Relaxed structures: Fm-3m Na2S(111) on R-3c Al2O3(0001)

1 cell of Na2S(111) on 1 of Al2O3(0001), with [01-1] along [1-210]; the film is strained by +3.7% and +3.7% in the plane and −2.1% along its normal. The learned potential PET-MAD placed the film on the substrate, for up to three pairs of terminations. DFT then relaxed up to 6 Å on each side of the interface, with the rest of the substrate held and the rest of the film rigid, and the same atoms of each slab alone.

The interface (16 Al, 10 Na, 24 O and 5 S atoms), relaxed in r2SCAN+rVV10:
55
Lattice="4.7491 0 0 -2.3745 4.1128 0 0 0 48" pbc="T T F"
Al 0.001 2.742 7.304
O 3.249 0.062 7.497
O 0.804 1.268 7.497
O 3.071 2.781 7.497
Al 2.375 1.37 8.38
Al 0 0 8.643
O 1.637 0.089 9.644
O 3.853 1.371 9.645
O 1.634 2.649 9.643
Al 0 2.741 10.518
Al 2.374 1.371 10.975
O 0.727 1.482 11.821
O -1.454 2.742 11.821
O 0.727 4.001 11.821
Al 0 0 12.659
Al 0 2.742 13.142
O 1.454 0 13.98
O -0.727 1.26 13.98
O 1.647 2.853 13.98
Al 2.374 1.371 14.818
Al 0 0 15.3
O 3.102 0.111 16.139
O 0.92 1.371 16.139
O 3.102 2.631 16.139
Al 0 2.742 16.977
Al 2.374 1.371 17.459
O -0.727 1.482 18.297
O 1.454 2.742 18.297
O -0.727 4.001 18.297
Al 0 0 19.132
Al 0 2.742 19.615
O 3.28 0.007 20.468
O 0.74 1.269 20.468
O 3.103 2.837 20.468
Al 2.375 1.371 21.415
Al 0 0 21.731
O 1.58 0.095 22.628
O 3.877 1.321 22.628
O 1.666 2.697 22.628
Al 0 2.742 23.096
Na 2.374 1.371 24.368
S 0 2.742 25.45
Na 0 0 26.153
Na -0.001 2.741 28.174
S 4.748 0 28.998
Na 2.374 1.371 29.885
Na 4.748 0 31.772
S 2.373 1.37 32.659
Na -0.001 2.741 33.546
Na 2.374 1.371 35.433
S -0.001 2.741 36.32
Na 2.374 4.109 37.203
Na -0.001 2.749 39.071
S 0 0.007 39.993
Na 2.374 1.375 40.757

The strained slab of Fm-3m Na2S(111) alone (10 Na and 5 S atoms), relaxed in r2SCAN+rVV10:
15
Lattice="4.7491 0 0 -2.3745 4.1128 0 0 0 30.24" pbc="T T F"
Na 2.376 1.368 7.029
S 0.004 2.739 7.793
Na -2.373 4.109 8.717
Na -0.001 2.737 10.581
S 2.374 4.109 11.469
Na 2.373 1.367 12.339
Na 2.373 4.109 14.226
S 2.372 1.367 15.113
Na -0.002 2.738 16
Na 2.373 1.367 17.887
S -0.002 2.738 18.774
Na 2.373 4.106 19.657
Na -0.002 2.745 21.525
S -0.001 0.003 22.447
Na 2.373 1.371 23.211
